Relaxed structures: Pnma SnSe(100) on Fm-3m NaI(110)

3 cells of SnSe(100) on 2 of NaI(110), with [001] along [1-10]; the film is strained by +3.5% and −2.1% in the plane and +0.0% along its normal. The learned potential PET-MAD placed the film on the substrate, for up to three pairs of terminations. DFT then relaxed up to 6 Å on each side of the interface, with the rest of the substrate held and the rest of the film rigid, and the same atoms of each slab alone.

The interface (16 I, 16 Na, 24 Se and 24 Sn atoms), relaxed in r2SCAN+rVV10:
80
Lattice="4.512 0 0 0 12.7618 0 0 0 53.76" pbc="T T F"
I 2.258 0.002 7.319
I 2.258 6.383 7.319
Na 2.253 3.196 7.578
Na 2.253 9.577 7.578
Na 0.004 0.003 9.509
Na 0.004 6.384 9.509
I 4.511 3.192 9.64
I 4.511 9.573 9.64
I 2.256 0 11.861
Na 2.256 3.19 11.861
I 2.256 6.381 11.861
Na 2.256 9.571 11.861
Na 0 0 14.117
I 0 3.19 14.117
Na 0 6.381 14.117
I 0 9.571 14.117
I 2.256 0 16.373
Na 2.256 3.19 16.373
I 2.256 6.381 16.373
Na 2.256 9.571 16.373
Na 0.013 0.011 18.608
I 4.509 3.2 18.597
Na 0.006 6.39 18.635
I 4.51 9.58 18.598
I 2.285 0.017 20.882
Na 2.237 3.22 20.875
I 2.269 6.401 20.923
Na 2.24 9.579 20.87
Na 0.066 0.027 23.04
I 4.478 3.228 23.023
I 4.479 9.585 23.025
Na 0.04 6.409 23.123
Sn 2.454 4.332 26.108
Sn 2.461 8.748 26.085
Sn 2.444 0.177 26.244
Se 4.268 6.538 26.262
Se 4.281 10.851 26.523
Se 4.283 2.252 26.561
Se 2.025 4.431 28.809
Se 2.029 8.666 28.797
Se 1.998 0.167 28.88
Sn 0.216 6.553 29.006
Sn 0.208 2.324 29.228
Sn 0.208 10.772 29.199
Sn 3.741 0.176 31.881
Sn 3.741 4.43 31.881
Sn 3.741 8.684 31.881
Se 1.95 2.291 32.203
Se 1.95 6.544 32.203
Se 1.95 10.798 32.203
Se 4.21 0.166 34.598
Se 4.21 4.42 34.598
Se 4.21 8.673 34.598
Sn 1.487 2.302 34.923
Sn 1.487 6.556 34.923
Sn 1.487 10.81 34.923
Sn 2.563 0.177 37.623
Sn 2.563 4.431 37.623
Sn 2.563 8.685 37.623
Se 4.354 2.32 37.948
Se 4.354 6.574 37.948
Se 4.354 10.828 37.948
Se 2.096 0.195 40.341
Se 2.096 4.448 40.341
Se 2.096 8.702 40.341
Sn 0.305 2.305 40.665
Sn 0.305 6.559 40.665
Sn 0.305 10.813 40.665
Sn 3.808 0.179 43.452
Sn 3.808 4.433 43.452
Sn 3.808 8.687 43.452
Se 1.992 2.31 43.721
Se 1.992 6.564 43.721
Se 1.992 10.818 43.721
Se 4.246 0.182 46.141
Se 4.246 4.436 46.141
Se 4.246 8.69 46.141
Sn 1.57 2.309 46.412
Sn 1.57 6.563 46.412
Sn 1.57 10.816 46.412

The strained slab of Pnma SnSe(100) alone (24 Se and 24 Sn atoms), relaxed in r2SCAN+rVV10:
48
Lattice="4.512 0 0 0 12.7618 0 0 0 33.6" pbc="T T F"
Sn 2.447 0.18 6.691
Sn 2.447 4.434 6.692
Sn 2.447 8.687 6.691
Se 4.274 2.307 6.951
Se 4.275 6.561 6.95
Se 4.275 10.815 6.95
Se 2.015 0.181 9.36
Se 2.015 4.435 9.361
Se 2.014 8.689 9.361
Sn 0.195 2.309 9.642
Sn 0.195 6.563 9.641
Sn 0.195 10.817 9.641
Sn 3.715 0.191 12.408
Sn 3.715 4.445 12.408
Sn 3.715 8.699 12.408
Se 1.924 2.306 12.73
Se 1.924 6.56 12.73
Se 1.924 10.814 12.73
Se 4.184 0.181 15.125
Se 4.184 4.435 15.125
Se 4.184 8.689 15.125
Sn 1.461 2.317 15.451
Sn 1.461 6.571 15.451
Sn 1.461 10.825 15.451
Sn 2.537 0.193 18.151
Sn 2.537 4.447 18.151
Sn 2.537 8.7 18.151
Se 4.328 2.335 18.475
Se 4.328 6.589 18.475
Se 4.328 10.843 18.475
Se 2.071 0.21 20.868
Se 2.071 4.464 20.868
Se 2.071 8.718 20.868
Sn 0.28 2.32 21.192
Sn 0.28 6.574 21.192
Sn 0.28 10.828 21.192
Sn 3.782 0.194 23.979
Sn 3.782 4.448 23.979
Sn 3.782 8.702 23.979
Se 1.966 2.325 24.248
Se 1.966 6.579 24.248
Se 1.966 10.833 24.248
Se 4.221 0.197 26.669
Se 4.221 4.451 26.669
Se 4.221 8.705 26.669
Sn 1.544 2.324 26.939
Sn 1.544 6.578 26.939
Sn 1.544 10.832 26.939
